Relaxed crystal structures

Zn3AlSb3 (P-6m2), relaxed in r2SCAN+rVV10:
{"group": "P-6m2", "cell": {"a": 4.602, "c": 9.411}, "sites": [["Zn", "1a", 0, 0, 0], ["Zn", "2h", "1/3", "2/3", 0.2889], ["Al", "1b", 0, 0, 0.5], ["Sb", "1c", "1/3", "2/3", 0], ["Sb", "2i", "2/3", "1/3", 0.3476]]}

Zn3AlSb3 (P42/nmc), relaxed in r2SCAN+rVV10:
{"group": "P4_2/nmc", "origin": 1, "cell": {"a": 8.806, "c": 18.736}, "sites": [["Al", "2a", 0, 0, 0], ["Al", "2b", 0, 0, 0.5], ["Al", "4d", 0, 0.5, 0.0033], ["Sb", "8g", 0, 0.2465, 0.0831], ["Sb", "8g", 0, 0.254, 0.4196], ["Sb", "8g", 0, 0.2487, 0.7427], ["Zn", "16h", 0.2509, 0.2587, 0.1567], ["Zn", "4c", 0, 0, 0.1851], ["Zn", "4d", 0, 0.5, 0.3129]]}

Zn3Sb2 (P42/nmc), no spin, relaxed in r2SCAN+rVV10:
{"group": "P4_2/nmc", "origin": 1, "cell": {"a": 8.962, "c": 12.07}, "sites": [["Zn", "8g", 0, 0.2043, 0.136], ["Zn", "8g", 0, 0.2878, 0.4], ["Zn", "8g", 0, 0.2652, 0.6224], ["Sb", "4c", 0, 0, 0.2904], ["Sb", "4d", 0, 0.5, 0.2479], ["Sb", "8f", 0.231, 0.231, 0]]}

Zn3AlSb3 (P-4m2), relaxed in r2SCAN+rVV10:
{"group": "P-4m2", "cell": {"a": 8.823, "c": 18.643}, "sites": [["Zn", "4j", 0, 0.236, 0.0797], ["Zn", "4k", 0.5, 0.2638, 0.2595], ["Zn", "4j", 0, 0.2737, 0.2638], ["Zn", "4k", 0.5, 0.2373, 0.0746], ["Zn", "4j", 0.2523, 0, 0.2342], ["Zn", "4k", 0.2535, 0.5, 0.0953], ["Al", "4j", 0.2496, 0, 0.4192], ["Al", "4k", 0.2507, 0.5, 0.4182], ["Sb", "2e", 0, 0, 0.1658], ["Sb", "2f", 0.5, 0.5, 0.1713], ["Sb", "2g", 0, 0.5, 0.1686], ["Sb", "2g", 0.5, 0, 0.1623], ["Sb", "4h", 0.2471, 0.2471, 0], ["Sb", "8l", 0.2517, 0.2493, 0.3362], ["Sb", "1d", 0, 0, 0.5], ["Sb", "1c", 0.5, 0.5, 0.5], ["Sb", "2g", 0, 0.5, 0.499]]}

Zn3AlSb3 (P3), relaxed in r2SCAN+rVV10:
{"group": "P3", "cell": {"a": 4.389, "c": 109.371}, "sites": [["Sb", "1a", 0, 0, 0], ["Al", "1b", "1/3", "2/3", 0.008], ["Sb", "1b", "1/3", "2/3", 0.0325], ["Al", "1c", "2/3", "1/3", 0.0404], ["Sb", "1c", "2/3", "1/3", 0.0648], ["Al", "1a", 0, 0, 0.0728], ["Sb", "1a", 0, 0, 0.0972], ["Al", "1b", "1/3", "2/3", 0.1052], ["Sb", "1b", "1/3", "2/3", 0.1296], ["Al", "1c", "2/3", "1/3", 0.1375], ["Sb", "1c", "2/3", "1/3", 0.1619], ["Al", "1a", 0, 0, 0.1699], ["Sb", "1a", 0, 0, 0.1943], ["Al", "1b", "1/3", "2/3", 0.2023], ["Sb", "1b", "1/3", "2/3", 0.2267], ["Al", "1c", "2/3", "1/3", 0.2346], ["Sb", "1c", "2/3", "1/3", 0.259], ["Al", "1a", 0, 0, 0.267], ["Sb", "1a", 0, 0, 0.2914], ["Al", "1b", "1/3", "2/3", 0.2994], ["Sb", "1b", "1/3", "2/3", 0.3238], ["Al", "1c", "2/3", "1/3", 0.3319], ["Sb", "1c", "2/3", "1/3", 0.3563], ["Zn", "1a", 0, 0, 0.3606], ["Sb", "1a", 0, 0, 0.3857], ["Sb", "1b", "1/3", "2/3", 0.3991], ["Sb", "1c", "2/3", "1/3", 0.4197], ["Sb", "1a", 0, 0, 0.4332], ["Sb", "1b", "1/3", "2/3", 0.4536], ["Sb", "1c", "2/3", "1/3", 0.4672], ["Sb", "1a", 0, 0, 0.4877], ["Sb", "1b", "1/3", "2/3", 0.5013], ["Sb", "1c", "2/3", "1/3", 0.5217], ["Sb", "1a", 0, 0, 0.5353], ["Sb", "1b", "1/3", "2/3", 0.5558], ["Sb", "1c", "2/3", "1/3", 0.5694], ["Sb", "1a", 0, 0, 0.5899], ["Sb", "1b", "1/3", "2/3", 0.6035], ["Sb", "1c", "2/3", "1/3", 0.6239], ["Sb", "1a", 0, 0, 0.6375], ["Sb", "1b", "1/3", "2/3", 0.6579], ["Sb", "1c", "2/3", "1/3", 0.6716], ["Sb", "1a", 0, 0, 0.6921], ["Sb", "1b", "1/3", "2/3", 0.7057], ["Sb", "1c", "2/3", "1/3", 0.7277], ["Zn", "1a", 0, 0, 0.7399], ["Zn", "1b", "1/3", "2/3", 0.741], ["Zn", "3d", 0.3344, 0.0023, 0.7621], ["Zn", "1a", 0, 0, 0.784], ["Zn", "1b", "1/3", "2/3", 0.7846], ["Zn", "1c", "2/3", "1/3", 0.7876], ["Zn", "3d", 0.3321, -0.002, 0.8088], ["Zn", "1a", 0, 0, 0.8309], ["Zn", "1b", "1/3", "2/3", 0.8319], ["Zn", "1c", "2/3", "1/3", 0.8341], ["Zn", "3d", 0.3323, -0.0009, 0.8558], ["Zn", "1a", 0, 0, 0.879], ["Zn", "1b", "1/3", "2/3", 0.8785], ["Zn", "1c", "2/3", "1/3", 0.8793], ["Zn", "3d", 0.3326, 0.0001, 0.902], ["Zn", "1a", 0, 0, 0.927], ["Zn", "1b", "1/3", "2/3", 0.9242], ["Zn", "1c", "2/3", "1/3", 0.9243], ["Zn", "3d", 0.3335, 0.0002, 0.9484], ["Zn", "1a", 0, 0, 0.9757], ["Zn", "1b", "1/3", "2/3", 0.9704], ["Zn", "1c", "2/3", "1/3", 0.9705]]}

Zn3AlSb3 (P2/m), relaxed in r2SCAN+rVV10:
{"group": "P2/m", "cell": {"a": 7.541, "b": 4.329, "c": 10.979, "beta": 90.03}, "sites": [["Sb", "1a", 0, 0, 0], ["Sb", "1e", 0.5, 0.5, 0], ["Sb", "2m", 0.3883, 0, 0.3367], ["Sb", "2n", 0.8887, 0.5, 0.3372], ["Zn", "2m", 0.33, 0, 0.0986], ["Zn", "2n", 0.8301, 0.5, 0.1008], ["Al", "2m", 0.7179, 0, 0.418], ["Zn", "2n", 0.2197, 0.5, 0.404]]}

Zn3AlSb3 (P3), relaxed in r2SCAN+rVV10:
{"group": "P3", "cell": {"a": 4.388, "c": 109.203}, "sites": [["Sb", "1a", 0, 0, 0], ["Al", "1b", "1/3", "2/3", 0.0084], ["Sb", "1b", "1/3", "2/3", 0.0328], ["Al", "1c", "2/3", "1/3", 0.0408], ["Sb", "1c", "2/3", "1/3", 0.0652], ["Al", "1a", 0, 0, 0.0732], ["Sb", "1a", 0, 0, 0.0976], ["Al", "1b", "1/3", "2/3", 0.1057], ["Sb", "1b", "1/3", "2/3", 0.1301], ["Al", "1c", "2/3", "1/3", 0.1381], ["Sb", "1c", "2/3", "1/3", 0.1625], ["Al", "1a", 0, 0, 0.1705], ["Sb", "1a", 0, 0, 0.1949], ["Al", "1b", "1/3", "2/3", 0.2029], ["Sb", "1b", "1/3", "2/3", 0.2273], ["Al", "1c", "2/3", "1/3", 0.2353], ["Sb", "1c", "2/3", "1/3", 0.2597], ["Al", "1a", 0, 0, 0.2677], ["Sb", "1a", 0, 0, 0.2922], ["Al", "1b", "1/3", "2/3", 0.3002], ["Sb", "1b", "1/3", "2/3", 0.3246], ["Al", "1c", "2/3", "1/3", 0.3327], ["Sb", "1c", "2/3", "1/3", 0.3571], ["Zn", "1a", 0, 0, 0.3614], ["Sb", "1a", 0, 0, 0.3866], ["Sb", "1b", "1/3", "2/3", 0.4], ["Sb", "1c", "2/3", "1/3", 0.4206], ["Sb", "1a", 0, 0, 0.4342], ["Sb", "1b", "1/3", "2/3", 0.4546], ["Sb", "1c", "2/3", "1/3", 0.4682], ["Sb", "1a", 0, 0, 0.4887], ["Sb", "1b", "1/3", "2/3", 0.5023], ["Sb", "1c", "2/3", "1/3", 0.5229], ["Sb", "1a", 0, 0, 0.5365], ["Sb", "1b", "1/3", "2/3", 0.557], ["Sb", "1c", "2/3", "1/3", 0.5706], ["Sb", "1a", 0, 0, 0.5911], ["Sb", "1b", "1/3", "2/3", 0.6047], ["Sb", "1c", "2/3", "1/3", 0.6252], ["Sb", "1a", 0, 0, 0.6389], ["Sb", "1b", "1/3", "2/3", 0.6593], ["Sb", "1c", "2/3", "1/3", 0.673], ["Sb", "1a", 0, 0, 0.6935], ["Sb", "1b", "1/3", "2/3", 0.7072], ["Sb", "1c", "2/3", "1/3", 0.7292], ["Zn", "1a", 0, 0, 0.7414], ["Zn", "1b", "1/3", "2/3", 0.7425], ["Zn", "3d", 0.3345, 0.0023, 0.7637], ["Zn", "1a", 0, 0, 0.7856], ["Zn", "1b", "1/3", "2/3", 0.7861], ["Zn", "1c", "2/3", "1/3", 0.7892], ["Zn", "3d", 0.332, -0.0021, 0.8104], ["Zn", "1a", 0, 0, 0.8326], ["Zn", "1b", "1/3", "2/3", 0.8335], ["Zn", "1c", "2/3", "1/3", 0.8358], ["Zn", "3d", 0.3321, -0.0008, 0.8575], ["Zn", "1a", 0, 0, 0.8811], ["Zn", "1b", "1/3", "2/3", 0.8801], ["Zn", "1c", "2/3", "1/3", 0.8807], ["Zn", "3d", 0.3329, 0.0002, 0.9036], ["Zn", "1a", 0, 0, 0.9295], ["Zn", "1b", "1/3", "2/3", 0.9258], ["Zn", "1c", "2/3", "1/3", 0.9259], ["Zn", "3d", 0.3336, 0.0001, 0.9512], ["Zn", "3d", 0.6674, 0.0003, 0.9751]]}

Zn3AlSb3 (C2), no spin, relaxed in r2SCAN+rVV10:
{"group": "C2", "cell": {"a": 12.483, "b": 12.465, "c": 18.293, "beta": 90.99}, "sites": [["Zn", "4c", 0.0907, 0, 0.0898], ["Zn", "4c", 0.0919, 0.3091, 0.7583], ["Zn", "4c", 0.107, 0.5231, 0.9187], ["Zn", "4c", 0.1077, 0.7766, 0.2533], ["Zn", "4c", 0.1243, 0.2583, 0.2557], ["Zn", "4c", 0.1278, 0.0494, 0.9206], ["Zn", "4c", 0.1285, 0.2885, 0.0818], ["Zn", "4c", 0.1296, 0.0131, 0.746], ["Zn", "4c", 0.1327, 0.784, 0.0769], ["Zn", "4c", 0.1398, 0.5243, 0.7438], ["Zn", "4c", 0.1576, 0.5631, 0.242], ["Zn", "4c", 0.1605, 0.7534, 0.9126], ["Al", "4c", 0.1172, 0.5167, 0.4176], ["Al", "4c", 0.1186, 0.7816, 0.5834], ["Al", "4c", 0.1312, 0.0313, 0.4166], ["Al", "4c", 0.1336, 0.2673, 0.5825], ["Sb", "2a", 0, 0.1717, 0], ["Sb", "2a", 0, 0.6617, 0], ["Sb", "2b", 0, 0.3878, 0.5], ["Sb", "2b", 0, 0.912, 0.5], ["Sb", "4c", 0.0091, 0.6429, 0.667], ["Sb", "4c", 0.0112, 0.1412, 0.6669], ["Sb", "4c", 0.0358, 0.4332, 0.1679], ["Sb", "4c", 0.0357, 0.8751, 0.834], ["Sb", "4c", 0.2211, 0.1202, 0.1659], ["Sb", "4c", 0.2221, 0.1908, 0.8347], ["Sb", "4c", 0.238, 0.6498, 0.5008], ["Sb", "4c", 0.239, 0.8921, 0.3327], ["Sb", "4c", 0.2402, 0.3918, 0.3329], ["Sb", "4c", 0.2485, 0.4216, 0.0007]]}

Zn3AlSb3 (C2/c), relaxed in r2SCAN+rVV10:
{"group": "C2/c", "cell": {"a": 12.474, "b": 12.471, "c": 18.306, "beta": 91}, "sites": [["Zn", "8f", 0.0036, 0.0167, 0.4117], ["Zn", "8f", 0.0137, 0.4949, 0.9115], ["Zn", "8f", 0.0346, 0.2818, 0.5743], ["Zn", "8f", 0.2178, 0.0341, 0.9264], ["Zn", "8f", 0.2356, 0.2534, 0.0878], ["Zn", "8f", 0.2477, 0.2339, 0.5876], ["Al", "4e", 0, 0.2408, 0.25], ["Al", "4e", 0, 0.7695, 0.25], ["Al", "8f", 0.236, 0.4969, 0.7517], ["Sb", "8f", 0.0907, 0.1578, 0.0014], ["Sb", "8f", 0.1112, 0.3811, 0.1664], ["Sb", "8f", 0.1212, 0.108, 0.665], ["Sb", "8f", 0.1282, 0.3569, 0.8336], ["Sb", "8f", 0.1409, 0.1312, 0.3327], ["Sb", "8f", 0.1573, 0.4088, 0.4984]]}

Zn3AlSb3 (C2), relaxed in r2SCAN+rVV10:
{"group": "C2", "cell": {"a": 12.489, "b": 12.467, "c": 18.279, "beta": 91.01}, "sites": [["Zn", "4c", 0.0903, 0, 0.0893], ["Zn", "4c", 0.0921, 0.3093, 0.7583], ["Zn", "4c", 0.1069, 0.5233, 0.9191], ["Zn", "4c", 0.1077, 0.7766, 0.2528], ["Zn", "4c", 0.1239, 0.2582, 0.2553], ["Zn", "4c", 0.1281, 0.0493, 0.9212], ["Zn", "4c", 0.1285, 0.2884, 0.0823], ["Zn", "4c", 0.1297, 0.013, 0.7456], ["Zn", "4c", 0.1325, 0.7839, 0.0774], ["Zn", "4c", 0.1399, 0.5242, 0.7437], ["Zn", "4c", 0.1578, 0.5629, 0.2422], ["Zn", "4c", 0.1607, 0.7531, 0.9124], ["Al", "4c", 0.117, 0.5167, 0.4173], ["Al", "4c", 0.1186, 0.7816, 0.5833], ["Al", "4c", 0.1312, 0.0313, 0.4165], ["Al", "4c", 0.1337, 0.2674, 0.5823], ["Sb", "2a", 0, 0.1722, 0], ["Sb", "2a", 0, 0.6623, 0], ["Sb", "2b", 0, 0.3881, 0.5], ["Sb", "2b", 0, 0.9122, 0.5], ["Sb", "4c", 0.0091, 0.6432, 0.6673], ["Sb", "4c", 0.0113, 0.1415, 0.6668], ["Sb", "4c", 0.0355, 0.4335, 0.1679], ["Sb", "4c", 0.0361, 0.8756, 0.8341], ["Sb", "4c", 0.2208, 0.1197, 0.1658], ["Sb", "4c", 0.2219, 0.1903, 0.8347], ["Sb", "4c", 0.2378, 0.6496, 0.5007], ["Sb", "4c", 0.2388, 0.8919, 0.3327], ["Sb", "4c", 0.2399, 0.3914, 0.3329], ["Sb", "4c", 0.2483, 0.4209, 0.0005]]}

Zn3Sb2 (C2/c), no spin, relaxed in r2SCAN+rVV10:
{"group": "C2/c", "cell": {"a": 12.574, "b": 12.51, "c": 12.091, "beta": 91.44}, "sites": [["Zn", "8f", 0.0927, 0.1537, 0.3796], ["Zn", "8f", 0.1041, 0.3642, 0.6255], ["Zn", "8f", 0.1296, 0.132, 0.8787], ["Zn", "8f", 0.1309, 0.0994, 0.1325], ["Zn", "8f", 0.1327, 0.3695, 0.3605], ["Zn", "8f", 0.1604, 0.4048, 0.1208], ["Sb", "4e", 0, 0.4966, 0.25], ["Sb", "4e", 0, 0.98, 0.25], ["Sb", "8f", 0.0381, 0.2747, 0.008], ["Sb", "8f", 0.2266, 0.0397, 0.4989], ["Sb", "8f", 0.2456, 0.2665, 0.7538]]}

Zn3AlSb3 (Pmn21), relaxed in r2SCAN+rVV10:
{"group": "Pmn2_1", "cell": {"a": 4.373, "b": 13.125, "c": 6.221}, "sites": [["Zn", "2a", 0, 0.0689, 0], ["Zn", "2a", 0, 0.0788, 0.4657], ["Zn", "2a", 0, 0.7228, 0.5179], ["Al", "2a", 0, 0.4163, 0.4904], ["Sb", "2a", 0, 0.2475, 0.2409], ["Sb", "2a", 0, 0.5781, 0.2323], ["Sb", "2a", 0, 0.8978, 0.2432]]}

Zn3AlSb3 (C2/m), relaxed in r2SCAN+rVV10:
{"group": "C2/m", "cell": {"a": 15.183, "b": 8.745, "c": 22.275, "beta": 102.49}, "sites": [["Zn", "4i", 0.0979, 0, 0.3563], ["Zn", "4i", 0.1603, 0, 0.4703], ["Zn", "4i", 0.225, 0, 0.1898], ["Zn", "4i", 0.2732, 0, 0.3054], ["Zn", "4i", 0.3746, 0, 0.6307], ["Zn", "4i", 0.379, 0, 0.0429], ["Zn", "8j", 0.095, 0.255, 0.531], ["Zn", "8j", 0.1137, 0.2071, 0.645], ["Zn", "8j", 0.1292, 0.252, 0.0487], ["Al", "4i", 0.1218, 0, 0.9536], ["Al", "4i", 0.2672, 0, 0.7967], ["Al", "8j", 0.0127, 0.2581, 0.7986], ["Sb", "4i", 0.0794, 0, 0.2387], ["Sb", "4i", 0.1985, 0, 0.5907], ["Sb", "4i", 0.2237, 0, 0.074], ["Sb", "4i", 0.2776, 0, 0.9176], ["Sb", "4i", 0.3089, 0, 0.4247], ["Sb", "4i", 0.4157, 0, 0.752], ["Sb", "8j", 0.0266, 0.2527, 0.92], ["Sb", "8j", 0.0571, 0.2549, 0.4102], ["Sb", "8j", 0.1696, 0.2532, 0.7612]]}

Zn3Sb2 (C2/m), no spin, relaxed in r2SCAN+rVV10:
{"group": "C2/m", "cell": {"a": 15.113, "b": 8.882, "c": 14.551, "beta": 89.58}, "sites": [["Zn", "4i", 0.1575, 0, 0.7871], ["Zn", "4i", 0.1728, 0, 0.9587], ["Zn", "4i", 0.3288, 0, 0.7109], ["Zn", "4i", 0.3245, 0, 0.1931], ["Zn", "8j", 0.083, 0.2547, 0.0475], ["Zn", "8j", 0.0556, 0.2077, 0.2185], ["Zn", "4i", 0.308, 0, 0.5393], ["Zn", "4i", 0.2058, 0, 0.3959], ["Zn", "8j", 0.9417, 0.2459, 0.4258], ["Sb", "4i", 0.1453, 0, 0.6095], ["Sb", "4i", 0.1595, 0, 0.1379], ["Sb", "4i", 0.3365, 0, 0.8898], ["Sb", "4i", 0.3773, 0, 0.369], ["Sb", "8j", 0.0938, 0.2542, 0.8664], ["Sb", "8j", 0.1136, 0.246, 0.3829]]}
